Relaxed surfaces of SbCuAs2 (P-4m2)

Miller indices refer to the conventional cell with roughly a = 4.1 Å, c = 5.6 Å. A slab's termination, or an adsorbate's site, needn't be the most stable one. Unless it was free, the lattice is the bulk crystal's, which may come from another functional.

A (001) slab (12 As, 6 Cu and 6 Sb atoms), relaxed in r2SCAN+rVV10:
24
Lattice="5.8107 0 0 0 5.8107 0 0 0 31.2264" pbc="T T F"
Cu 2.905 0 8.188
As 4.507 1.602 8.27
As 1.303 4.209 8.27
Sb 0 0 9.954
Sb 2.905 2.905 9.954
As 1.461 1.445 11.658
As 4.35 4.366 11.658
Cu 2.905 0 12.795
Cu 0 2.905 12.76
As 4.362 1.457 13.916
As 1.448 4.354 13.916
Sb 0 0 15.613
Sb 2.905 2.905 15.613
As 1.457 1.448 17.311
As 4.354 4.362 17.311
Cu 0 2.905 18.431
Cu 2.905 0 18.466
As 4.366 1.461 19.569
As 1.445 4.35 19.569
Sb 0 0 21.272
Sb 2.905 2.905 21.272
As 1.602 1.303 22.957
Cu 0 2.905 23.038
As 4.209 4.507 22.957

A (101) slab (10 As, 5 Cu and 5 Sb atoms), relaxed in r2SCAN+rVV10 with the first 7 atoms held:
20
Lattice="4.1088 0 0 0 6.9851 0 0 0 28.5679" pbc="T T F"
As 2.054 5.939 11.46
Sb 0 2.151 13.786
Cu 2.054 5.644 13.786
As 0 6.558 14.45
As 2.054 3.522 14.782
Cu 2.054 3.227 17.108
Sb 0 6.719 17.108
Sb 0 6.917 6.857
Cu 2.054 3.363 7.741
As 0 4.423 7.835
As 2.054 1.075 8.12
Cu 2.054 1.08 10.483
Sb 0 4.569 10.458
As 0 1.986 11.138
As 0 4.166 17.719
As 2.054 1.128 18.158
Cu 2.054 0.548 20.419
Sb 0 4.112 20.366
As 0 1.539 20.922
As 2.054 5.384 21.475

A (110) slab (20 As, 10 Cu and 10 Sb atoms), relaxed in r2SCAN+rVV10:
40
Lattice="5.8107 0 0 0 11.2976 0 0 0 28.8069" pbc="T T F"
As 4.877 7.724 7.598
As 0.934 9.222 7.598
Sb 5.427 0.098 8.431
Sb 0.384 5.551 8.431
Cu 2.905 8.473 8.687
Cu 2.905 2.824 9.225
As 1.265 1.482 9.992
As 4.546 4.167 9.992
As 1.467 7.263 10.105
As 4.344 9.683 10.105
Sb 2.822 0.007 11.518
Cu 0 2.824 11.481
Sb 2.988 5.642 11.518
Cu 0 8.473 11.512
As 4.332 1.718 12.93
As 1.479 3.931 12.93
As 4.393 7.33 12.984
As 1.418 9.617 12.984
Sb 5.737 0 14.403
Cu 2.905 2.824 14.418
Sb 0.074 5.649 14.403
Cu 2.905 8.473 14.389
As 1.418 1.681 15.823
As 4.393 3.968 15.823
As 1.479 7.367 15.877
As 4.332 9.58 15.877
Cu 0 2.824 17.295
Sb 2.988 5.656 17.289
Cu 0 8.473 17.326
Sb 2.822 11.291 17.289
As 4.344 1.614 18.702
As 1.467 4.034 18.702
As 4.546 7.131 18.814
As 1.265 9.816 18.814
Cu 2.905 8.473 19.581
Cu 2.905 2.824 20.119
Sb 0.384 5.746 20.376
Sb 5.427 11.2 20.376
As 0.934 2.075 21.209
As 4.877 3.573 21.209

A (104) slab (32 As, 16 Cu and 16 Sb atoms), relaxed in r2SCAN+rVV10 with the first 24 atoms held:
64
Lattice="8.2176 0 0 4.1088 17.3789 0 0 0 24.6972" pbc="T T F"
Sb 4.109 15.543 10.88
Sb 8.218 15.543 10.88
As 6.163 11.106 11.147
As 10.272 11.106 11.147
As 4.109 4.543 11.28
As 8.218 4.543 11.28
Cu 6.163 8.796 11.547
Cu 10.272 8.796 11.547
Sb 4.109 2.05 12.215
Sb 8.218 2.05 12.215
As 6.163 14.992 12.482
As 10.272 14.992 12.482
As 4.109 8.429 12.616
As 8.218 8.429 12.616
Cu 6.163 12.682 12.883
Cu 10.272 12.682 12.883
Sb 4.109 5.935 13.551
Sb 8.218 5.935 13.551
As 2.054 1.499 13.818
As 6.163 1.499 13.818
As 4.109 12.315 13.951
As 8.218 12.315 13.951
Cu 6.163 16.568 14.218
Cu 10.272 16.568 14.218
As 4.938 10.215 7.327
As 7.377 10.221 7.326
As 5.302 17.099 7.343
As 11.083 17.055 7.316
Sb 4.223 7.632 7.97
Sb 8.103 7.639 7.977
Cu 10.314 15.005 8.171
Cu 6.138 15.071 8.159
As 5.221 3.504 8.573
As 2.916 3.563 8.617
As 4.137 14.02 8.631
As 8.211 14.209 8.589
Cu 6.006 1.297 8.726
Cu 2.1 1.368 8.766
As 8.163 0.56 9.486
Sb 4.178 11.551 9.541
Sb 8.133 11.627 9.504
As 2.051 7.459 9.613
As 6.165 7.264 9.736
As 4.06 0.705 9.909
Cu 6.164 4.952 10.202
Cu 2.057 5.14 10.204
Sb 4.106 9.848 14.87
Sb 8.226 9.839 14.875
As 2.038 5.283 15.163
As 6.173 5.383 15.184
As 4.096 15.922 15.211
As 8.225 15.909 15.205
Cu 6.135 3.089 15.55
Cu 2.017 2.905 15.655
Cu 2.005 7.376 16.032
Cu 6.217 7.464 16.061
Sb 3.559 13.532 16.242
Sb 8.768 13.528 16.25
As 4.127 2.407 16.432
As 8.136 2.422 16.495
As 10.273 9.579 16.567
As 6.169 9.666 16.565
Sb 4.641 0.036 17.304
Sb 7.643 0.037 17.312

A (312) slab (18 As, 9 Cu and 9 Sb atoms), relaxed in r2SCAN+rVV10 with the first 12 atoms held:
36
Lattice="8.1039 0 0 -0.229 9.9693 0 0 0 23.9592" pbc="T T F"
As 0.14 7.737 10.681
Cu 0.114 0.096 10.799
Sb 4.166 0.096 10.799
As 3.798 7.408 10.917
As 6.389 1.107 11.862
Sb 2.083 3.435 11.98
Cu 6.135 3.435 11.98
As 1.944 0.778 12.098
As 4.306 4.446 13.042
Sb 0 6.774 13.16
Cu 4.052 6.774 13.16
As 7.964 4.117 13.278
Sb 1.923 0.105 7.149
As 6.829 7.665 7.196
As 1.113 7.575 7.704
Cu 6.012 9.737 7.896
Sb 0.009 3.592 8.123
As 4.26 0.896 8.281
As -0.021 1.026 8.652
Cu 4.088 3.121 8.933
As 2.185 4.319 9.501
Sb 6.052 6.743 9.544
As 6.055 4.079 9.711
Cu 1.947 6.642 9.722
As 2.176 7.694 14.338
Cu 2.177 0.146 14.375
Sb 6.357 0.245 14.401
As 5.893 7.5 14.477
Sb 4.25 3.343 15.434
As 0.415 1.301 15.504
Cu 0.137 3.668 15.597
As 4.092 0.738 15.659
Cu 6.95 5.958 15.865
Sb 1.325 6.326 16.482
As 2.161 3.919 16.897
As 6.24 4.025 16.906

A (321) slab (20 As, 10 Cu and 10 Sb atoms), relaxed in r2SCAN+rVV10 with the first 13 atoms held:
40
Lattice="8.1039 0 0 -2.3122 10.5344 0 0 0 25.2273" pbc="T T F"
As 1.715 5.702 10.603
Sb 1.854 8.244 11.385
Cu 5.906 8.244 11.385
As 2.223 2.198 11.608
As 5.881 1.809 11.72
Cu 1.969 4.351 12.502
Sb 6.021 4.351 12.502
As 4.077 8.839 12.725
As -0.369 8.45 12.837
Sb 2.083 0.457 13.619
Cu 6.135 0.457 13.619
As 0.14 4.946 13.842
As 3.798 4.557 13.954
As 4.747 7.19 7.269
As -0.966 6.922 7.522
Sb -0.351 9.468 7.841
As 0.806 3.311 8.238
As 3.167 2.97 8.434
Cu 3.832 8.924 8.538
Sb 3.952 5.455 9.132
Cu -0.091 5.377 9.165
As 1.892 9.892 9.327
As 5.775 9.705 9.556
Cu 4.008 1.575 10.233
Sb 0.013 1.716 10.221
As 6.193 6.049 10.493
Sb 3.893 7.088 14.652
Cu -0.166 7.095 14.773
As 4.326 1.103 15.016
As -0.135 0.628 15.084
Sb 0.099 3.168 15.828
Cu 4.105 3.32 15.982
As 1.745 7.545 16.115
As 6.03 7.394 16.154
Cu 4.923 9.44 16.492
Sb 2.46 9.923 17.031
Cu 2.456 5.545 17.071
As 6.067 3.066 17.369
As 2.115 3.305 17.402
Sb 5.001 5.409 17.661

A (112) slab (14 As, 7 Cu and 7 Sb atoms), relaxed in r2SCAN+rVV10 with the first 12 atoms held:
28
Lattice="5.8107 0 0 0 8.1039 0 0 0 26.8359" pbc="T T F"
As 4.358 5.652 11.19
Cu 0 3.823 11.393
Sb 0 7.875 11.393
As 4.358 1.994 11.595
As 1.453 3.569 13.216
Cu 2.905 1.74 13.418
Sb 2.905 5.792 13.418
As 1.453 8.014 13.62
As 4.358 1.486 15.241
Sb 0 3.708 15.443
Cu 0 7.76 15.443
As 4.358 5.931 15.646
As 4.281 1.899 7.101
Sb 0.196 3.94 7.204
As 4.494 5.981 7.721
Cu 5.398 8.097 7.835
As 1.445 7.693 9.172
Sb 2.956 1.855 9.333
Cu 2.892 5.821 9.379
As 1.419 4.001 9.554
As 1.419 7.583 17.282
Sb 2.956 1.624 17.503
Cu 2.892 5.762 17.457
As 1.445 3.891 17.664
Cu 5.398 3.487 19.001
As 4.494 5.603 19.115
Sb 0.196 7.644 19.631
As 4.281 1.581 19.735

A (210) slab (28 As, 14 Cu and 14 Sb atoms), relaxed in r2SCAN+rVV10:
56
Lattice="9.1876 0 0 0 11.2976 0 0 0 27.1426" pbc="T T F"
As 8.617 7.908 7.481
Sb 3.966 4.781 7.77
As 1.515 3.956 7.918
As 1.226 9.293 8.291
Cu 6.55 8.142 8.593
Sb 8.93 0.148 8.734
As 4.31 1.186 8.722
Cu 5.586 3.073 8.815
Sb 0.024 5.823 9.004
As 4.481 7.155 8.997
Cu 2.873 2.949 9.654
As 7.333 4.123 9.895
Cu 2.681 8.386 9.955
As 7.316 9.791 10.06
As 0.988 1.713 10.582
Sb 5.379 0.113 10.778
Sb 5.539 5.769 10.972
As 0.852 7.372 10.992
Cu 8.365 2.863 11.622
As 3.687 3.991 11.674
As 3.647 9.623 11.719
Cu 8.196 8.536 11.845
Sb 1.816 0.055 12.517
As 6.483 1.751 12.557
Sb 1.886 5.668 12.739
As 6.399 7.417 12.847
Cu 4.684 2.914 13.508
As 9.156 4.025 13.532
Cu 4.504 8.562 13.635
As 0.032 9.674 13.61
As 2.789 1.768 14.296
Sb 7.302 0.019 14.403
Sb 7.372 5.704 14.625
As 2.705 7.4 14.586
Cu 0.992 2.887 15.298
As 5.541 3.974 15.424
Cu 0.823 8.511 15.52
As 5.501 9.64 15.469
Sb 3.648 0.12 16.171
As 8.336 1.723 16.151
Sb 3.808 5.762 16.364
As 8.2 7.362 16.561
As 1.872 4.142 17.083
Cu 6.507 2.737 17.187
As 1.854 9.771 17.248
Cu 6.315 8.598 17.489
Sb 9.163 0.175 18.138
As 4.706 1.506 18.146
Cu 3.602 8.721 18.328
Sb 0.257 5.797 18.408
As 4.878 6.835 18.421
Cu 2.637 2.493 18.55
As 7.962 3.644 18.852
As 7.672 9.605 19.224
Sb 5.222 10.43 19.373
As 0.571 2.259 19.661
